Relaxed point defects in Bi14WO24 (P1)

Each is one defect in a periodic cell, named by the atoms that it adds and removes. Nearby atoms may have rearranged, and its site needn't be the most stable one. Unless it was free, the lattice is the bulk crystal's, which may come from another functional.

Nb in place of one W atom (Bi28NbO48W, charge -1), loosely relaxed in r2SCAN:
78
Lattice="-4.4464 4.3533 -8.6187 4.3207 -4.4281 -8.6546 -8.7793 -8.8181 -0.0147" pbc="T T T"
O -1.241 -1.464 -15.929
O -8.417 -6.997 -15.246
O -4.129 -2.473 -15.202
Bi -6.649 -7.898 -14.411
Bi -4.987 -4.287 -14.371
Bi -3.07 -0.742 -14.364
O -7.715 -9.118 -13.069
O -6.207 -3.191 -13.05
O -1.825 -1.879 -13.087
O -6.255 -6.24 -13.014
O -3.299 -4.689 -12.929
O -1.859 1.128 -12.925
O -4.606 -0.313 -12.796
Bi -5.749 -10.391 -11.632
Bi -7.445 -5.189 -11.611
Bi -2.226 -3.49 -11.589
Bi -0.567 0.05 -11.591
Bi -5.755 -1.593 -11.543
Bi -3.934 -7.051 -11.364
Bi -4.029 1.714 -11.329
O -8.438 -6.954 -10.807
O -4.023 -2.611 -10.736
O -8.372 -2.507 -10.653
O 0.877 -1.978 -10.311
O -5.066 -8.547 -9.993
O -2.432 -8.069 -10.038
O -5.512 -5.885 -9.974
O -11.665 -5.398 -9.982
O -2.838 -5.347 -10.037
O -5.174 0.289 -10.013
O -2.472 0.692 -9.994
O 0.106 -4.571 -8.946
W -8.347 -2.705 -8.876
Bi -10.27 -6.529 -8.66
Bi -1.379 -6.4 -8.673
Bi -4.395 -4.456 -8.682
Nb 0.196 -2.702 -8.728
Bi -3.448 -9.448 -8.603
Bi -6.431 -7.402 -8.648
Bi -3.49 -0.746 -8.554
Bi -6.482 1.404 -8.615
O -8.687 -4.417 -8.48
O -1.496 -1.953 -8.399
O -6.71 -2.259 -8.323
O -9.594 -1.639 -8.162
O -5.046 -8.498 -7.305
O -5.522 -5.859 -7.314
O -11.669 -5.387 -7.314
O -2.822 -5.316 -7.317
O 1.337 -2.337 -7.302
O -2.419 -8.053 -7.22
O -5.136 0.329 -7.186
O -2.463 0.731 -7.247
O -8.395 -6.918 -6.524
O -3.949 -2.437 -6.505
Bi -3.917 -6.956 -5.914
Bi -4.004 1.86 -5.919
Bi -7.401 -5.152 -5.762
Bi -5.739 -10.358 -5.714
Bi -2.209 -3.417 -5.73
Bi -5.756 -1.513 -5.688
Bi -0.542 0.096 -5.713
O -4.58 -9.009 -4.39
O -6.182 -6.217 -4.404
O -3.279 -4.683 -4.432
O -1.742 1.185 -4.38
O -7.636 -9.101 -4.347
O -8.923 -4.62 -4.266
O -4.648 -0.301 -4.345
O -6.171 -3.165 -4.228
O -1.771 -1.84 -4.243
Bi -6.57 -7.888 -2.994
Bi -4.901 -4.295 -2.972
Bi -3.01 -0.742 -2.891
O -8.344 -7.004 -2.077
O -3.934 -2.544 -2.106
O -1.132 -1.418 -1.334
Bi -8.763 -8.818 -0.052

Nb in place of one W atom (Bi28NbO48W, charge +1), loosely relaxed in r2SCAN:
78
Lattice="-4.4464 4.3533 -8.6187 4.3207 -4.4281 -8.6546 -8.7793 -8.8181 -0.0147" pbc="T T T"
O -1.299 -1.469 -15.945
O -8.497 -6.97 -15.207
O -4.157 -2.494 -15.231
Bi -6.638 -7.912 -14.393
Bi -3.107 -0.765 -14.402
Bi -5.008 -4.308 -14.349
O -7.715 -9.143 -13.077
O -6.225 -3.168 -13.058
O -1.868 -1.879 -13.088
O -6.24 -6.246 -13.022
O -9.05 -4.791 -12.995
O -1.811 1.223 -13.042
O -3.335 -4.7 -12.932
O -4.607 -0.337 -12.748
Bi -5.752 -10.427 -11.687
Bi -7.382 -5.237 -11.566
Bi -2.245 -3.485 -11.622
Bi -0.546 0.087 -11.619
Bi -5.755 -1.611 -11.494
Bi -3.878 -7.033 -11.319
Bi -4.051 1.671 -11.329
O -8.355 -7.006 -10.765
O -4.046 -2.66 -10.703
O -8.586 -2.602 -10.636
O 0.864 -1.808 -10.164
O -2.356 -8.111 -10.053
O -5.62 -5.886 -10.018
O -11.677 -5.372 -10.026
O -2.907 -5.405 -9.997
O -5.118 0.244 -9.999
O -2.443 0.72 -10.006
O -4.971 -8.503 -9.884
W -8.427 -2.681 -8.856
O 0.05 -4.377 -8.753
Bi -6.471 -7.496 -8.652
Bi -10.266 -6.456 -8.685
Bi -4.459 -4.497 -8.704
Bi -3.421 -9.467 -8.561
Bi -1.373 -6.385 -8.62
Bi -6.483 1.344 -8.609
Nb 0.349 -2.547 -8.537
Bi -3.433 -0.725 -8.535
O -6.786 -2.133 -8.427
O -8.66 -4.379 -8.329
O -1.244 -1.711 -8.054
O -9.675 -1.639 -8.104
O -5.435 -6.033 -7.372
O -11.719 -5.37 -7.35
O -2.523 -7.975 -7.278
O -2.819 -5.269 -7.277
O -5.225 -8.803 -7.188
O -5.049 0.322 -7.232
O -2.412 0.784 -7.239
O 1.639 -2.263 -7.135
O -8.42 -6.927 -6.59
O -3.935 -2.432 -6.531
Bi -4.006 1.905 -5.93
Bi -3.853 -6.773 -5.836
Bi -7.42 -5.188 -5.797
Bi -0.631 0.119 -5.804
Bi -5.696 -10.317 -5.723
Bi -2.192 -3.408 -5.746
Bi -5.738 -1.528 -5.698
O -7.345 -9.231 -4.736
O -3.329 -4.729 -4.529
O -6.167 -6.212 -4.427
O -9.029 -4.659 -4.413
O -1.811 1.233 -4.432
O -4.67 -0.298 -4.336
O -6.183 -3.141 -4.211
O -1.801 -1.814 -4.244
Bi -6.528 -7.962 -3.128
Bi -4.921 -4.28 -2.948
Bi -3.03 -0.741 -2.895
O -8.398 -7.182 -2.314
O -3.935 -2.523 -2.091
O -1.131 -1.484 -1.339
Bi -0.022 -0.015 -0.105

Nb in place of one W atom (Bi28NbO48W, atomic moments summing to 0.9 μB), loosely relaxed in r2SCAN:
78
Lattice="-4.4464 4.3533 -8.6187 4.3207 -4.4281 -8.6546 -8.7793 -8.8181 -0.0147" pbc="T T T"
O -1.259 -1.469 -15.938
O -8.452 -6.999 -15.245
O -4.126 -2.499 -15.214
Bi -6.644 -7.914 -14.396
Bi -4.994 -4.304 -14.362
Bi -3.09 -0.757 -14.38
O -6.217 -3.188 -13.06
O -1.854 -1.884 -13.086
O -7.703 -9.124 -13.047
O -6.252 -6.244 -13.015
O -9.04 -4.704 -12.983
O -1.841 1.149 -12.973
O -3.333 -4.705 -12.904
O -4.625 -0.323 -12.805
Bi -5.738 -10.399 -11.655
Bi -7.411 -5.218 -11.579
Bi -2.241 -3.482 -11.598
Bi -0.561 0.055 -11.596
Bi -5.764 -1.599 -11.541
Bi -3.909 -7.024 -11.345
Bi -4.052 1.705 -11.321
O -8.412 -6.98 -10.789
O -4.022 -2.608 -10.722
O -8.406 -2.526 -10.651
O 0.925 -1.923 -10.239
O -5.025 -8.54 -9.957
O -2.398 -8.077 -10.039
O -5.564 -5.895 -9.998
O -11.677 -5.392 -10.005
O -2.874 -5.369 -10.014
O -5.164 0.277 -10.017
O -2.473 0.699 -10.006
W -8.381 -2.696 -8.871
O 0.116 -4.476 -8.807
Bi -6.444 -7.468 -8.652
Bi -10.271 -6.503 -8.662
Bi -1.379 -6.392 -8.653
Bi -4.431 -4.477 -8.681
Bi -3.434 -9.465 -8.6
Nb 0.274 -2.616 -8.633
Bi -3.468 -0.739 -8.568
Bi -6.49 1.391 -8.612
O -8.694 -4.409 -8.452
O -6.755 -2.221 -8.314
O -1.399 -1.838 -8.34
O -9.647 -1.641 -8.17
O -2.466 -8.018 -7.251
O -5.479 -5.956 -7.347
O -11.681 -5.378 -7.327
O -2.832 -5.3 -7.294
O -5.126 -8.643 -7.236
O 1.418 -2.196 -7.184
O -5.113 0.328 -7.211
O -2.451 0.743 -7.241
O -8.42 -6.917 -6.559
O -3.96 -2.468 -6.523
Bi -3.895 -6.895 -5.894
Bi -4.014 1.841 -5.927
Bi -7.41 -5.166 -5.785
Bi -0.562 0.093 -5.758
Bi -5.708 -10.329 -5.704
Bi -2.208 -3.424 -5.73
Bi -5.745 -1.528 -5.703
O -7.492 -9.135 -4.519
O -3.292 -4.713 -4.459
O -6.184 -6.212 -4.414
O -8.979 -4.628 -4.357
O -4.631 -0.285 -4.381
O -1.727 1.173 -4.373
O -6.177 -3.152 -4.224
O -1.789 -1.834 -4.24
Bi -6.54 -7.909 -3.038
Bi -4.913 -4.281 -2.961
Bi -3.017 -0.729 -2.9
O -8.332 -7.036 -2.151
O -3.957 -2.516 -2.102
O -1.136 -1.436 -1.341
Bi 0.006 -0.006 -0.054
